Relaxed structures from a DFT study of CH3CC adsorbed on Si/Ti-terminated Ti5Si3(0001)

They can include metastable forms and reference structures, such as a clean host or a free molecule. Learned potentials proposed many of the starting structures, and made any amorphous part.

A slab (C3H3Si36Ti54, net moment 1.4 μB), relaxed in rev-vdW-DF2 with the first 48 atoms held:
96
Lattice="12.894 0 0 -6.447 11.1665 0 0 0 25" pbc="T T F"
Si 6.447 0.807 6
Si 2.525 1.458 6
Si 10.369 1.458 6
Ti 0 1.858 6
Ti 4.838 2.793 6
Ti 8.056 2.793 6
Si 0 4.529 6
Si 3.922 5.18 6
Si 8.972 5.18 6
Ti 6.447 5.58 6
Ti -1.609 6.515 6
Ti 1.609 6.515 6
Si 6.447 8.251 6
Si -2.525 8.902 6
Si 2.525 8.902 6
Ti 0 9.303 6
Ti -4.838 10.237 6
Ti 4.838 10.237 6
Ti 4.298 0 7.276
Ti 8.596 0 7.276
Ti -2.149 3.722 7.276
Ti 2.149 3.722 7.276
Ti -4.298 7.444 7.276
Ti 4.298 7.444 7.276
Ti 1.609 0.929 8.552
Ti 11.285 0.929 8.552
Ti 6.447 1.864 8.552
Si 3.922 2.264 8.552
Si 8.972 2.264 8.552
Si 0 2.915 8.552
Ti 4.838 4.651 8.552
Ti 8.056 4.651 8.552
Ti 0 5.586 8.552
Si -2.525 5.987 8.552
Si 2.525 5.987 8.552
Si 6.447 6.637 8.552
Ti -1.609 8.373 8.552
Ti 1.609 8.373 8.552
Ti 6.447 9.308 8.552
Si -3.922 9.709 8.552
Si 3.922 9.709 8.552
Si 0 10.36 8.552
Ti 4.298 0 9.829
Ti 8.596 0 9.829
Ti -2.149 3.722 9.829
Ti 2.149 3.722 9.829
Ti -4.298 7.444 9.829
Ti 4.298 7.444 9.829
Ti -1.585 6.544 11.009
Ti 1.585 6.544 11.008
Si 6.447 0.791 11.085
Si 2.552 1.469 11.084
Si 10.341 1.47 11.085
Ti 0 1.83 11.091
Ti 4.857 2.824 11.084
Ti 8.037 2.824 11.083
Si 0.001 4.511 11.139
Si 3.875 5.21 11.137
Si 9.02 5.21 11.138
Ti 6.447 5.555 11.095
Si 6.447 8.24 11.055
Si -2.566 8.925 11.102
Si 2.565 8.925 11.101
Ti 0 9.276 11.097
Ti -4.87 10.263 11.071
Ti 4.869 10.263 11.071
Ti 4.312 0.015 12.534
Ti 8.583 0.013 12.534
Ti 2.138 3.658 12.545
Ti 10.758 3.66 12.544
Ti 4.38 7.475 12.534
Ti 8.515 7.473 12.533
Ti 6.448 9.315 13.449
Ti 1.636 0.946 13.473
Ti 11.26 0.946 13.472
Ti 6.448 1.869 13.451
Ti 4.868 4.631 13.48
Ti 8.026 4.631 13.48
Si -2.597 5.949 13.494
Si 2.598 5.949 13.492
Ti -1.605 8.327 13.499
Ti 1.608 8.328 13.5
Ti 0 5.794 13.579
Si 3.967 2.277 13.707
Si 8.929 2.277 13.704
Si 0.001 2.87 13.707
Si -3.948 9.736 13.653
Si 3.951 9.737 13.655
Si 0.001 10.302 13.695
Si 6.447 6.584 13.759
C 0.001 7.47 14.604
C 0.004 8.816 15.007
C -0.004 9.265 16.461
H 0.091 10.357 16.556
H 0.829 8.798 17.012
H -0.941 8.961 16.954

A slab (C3H3Si36Ti54, net moment 2.2 μB), relaxed in rev-vdW-DF2 with the first 48 atoms held:
96
Lattice="12.894 0 0 -6.447 11.1665 0 0 0 25" pbc="T T F"
Si 6.447 0.807 6
Si 2.525 1.458 6
Si 10.369 1.458 6
Ti 0 1.858 6
Ti 4.838 2.793 6
Ti 8.056 2.793 6
Si 0 4.529 6
Si 3.922 5.18 6
Si 8.972 5.18 6
Ti 6.447 5.58 6
Ti -1.609 6.515 6
Ti 1.609 6.515 6
Si 6.447 8.251 6
Si -2.525 8.902 6
Si 2.525 8.902 6
Ti 0 9.303 6
Ti -4.838 10.237 6
Ti 4.838 10.237 6
Ti 4.298 0 7.276
Ti 8.596 0 7.276
Ti -2.149 3.722 7.276
Ti 2.149 3.722 7.276
Ti -4.298 7.444 7.276
Ti 4.298 7.444 7.276
Ti 1.609 0.929 8.552
Ti 11.285 0.929 8.552
Ti 6.447 1.864 8.552
Si 3.922 2.264 8.552
Si 8.972 2.264 8.552
Si 0 2.915 8.552
Ti 4.838 4.651 8.552
Ti 8.056 4.651 8.552
Ti 0 5.586 8.552
Si -2.525 5.987 8.552
Si 2.525 5.987 8.552
Si 6.447 6.637 8.552
Ti -1.609 8.373 8.552
Ti 1.609 8.373 8.552
Ti 6.447 9.308 8.552
Si -3.922 9.709 8.552
Si 3.922 9.709 8.552
Si 0 10.36 8.552
Ti 4.298 0 9.829
Ti 8.596 0 9.829
Ti -2.149 3.722 9.829
Ti 2.149 3.722 9.829
Ti -4.298 7.444 9.829
Ti 4.298 7.444 9.829
Ti 0.003 1.814 11.025
Ti 4.877 10.257 11.026
Si 6.44 0.773 11.092
Si 2.556 1.473 11.087
Si 10.346 1.471 11.114
Ti 4.866 2.804 11.079
Ti 8.028 2.809 11.092
Si 0.004 4.47 11.131
Si 3.904 5.191 11.072
Si 8.997 5.203 11.092
Ti 6.451 5.55 11.079
Ti -1.57 6.513 11.075
Ti 1.583 6.531 11.081
Si 6.45 8.216 11.087
Si -2.537 8.909 11.089
Si 2.578 8.928 11.131
Ti 0.022 9.269 11.075
Ti -4.848 10.244 11.089
Ti 8.567 0.041 12.539
Ti 2.203 3.735 12.538
Ti 10.694 3.727 12.539
Ti 4.314 7.391 12.538
Ti -4.298 7.48 12.534
Ti -2.18 11.149 12.534
Ti 11.386 0.871 13.514
Ti 1.587 0.975 13.509
Ti 6.452 1.835 13.47
Si -0.003 2.986 13.525
Ti 4.827 4.657 13.46
Ti 8.084 4.662 13.47
Ti -0.005 5.63 13.466
Ti -1.597 8.367 13.453
Ti 1.569 8.356 13.466
Ti 6.397 9.305 13.51
Si 3.86 9.677 13.526
Si 3.973 2.281 13.684
Si 8.935 2.286 13.721
Si -2.505 6.012 13.671
Si 2.489 6.008 13.703
Si 6.458 6.586 13.684
Si -0.012 10.33 13.671
Si -3.949 9.725 13.789
C -5.303 10.507 14.742
C 12.843 0.03 14.793
H 11.104 1.033 15.713
C 12.049 0.489 15.996
H -0.275 1.201 16.612
H 5.272 10.806 16.614
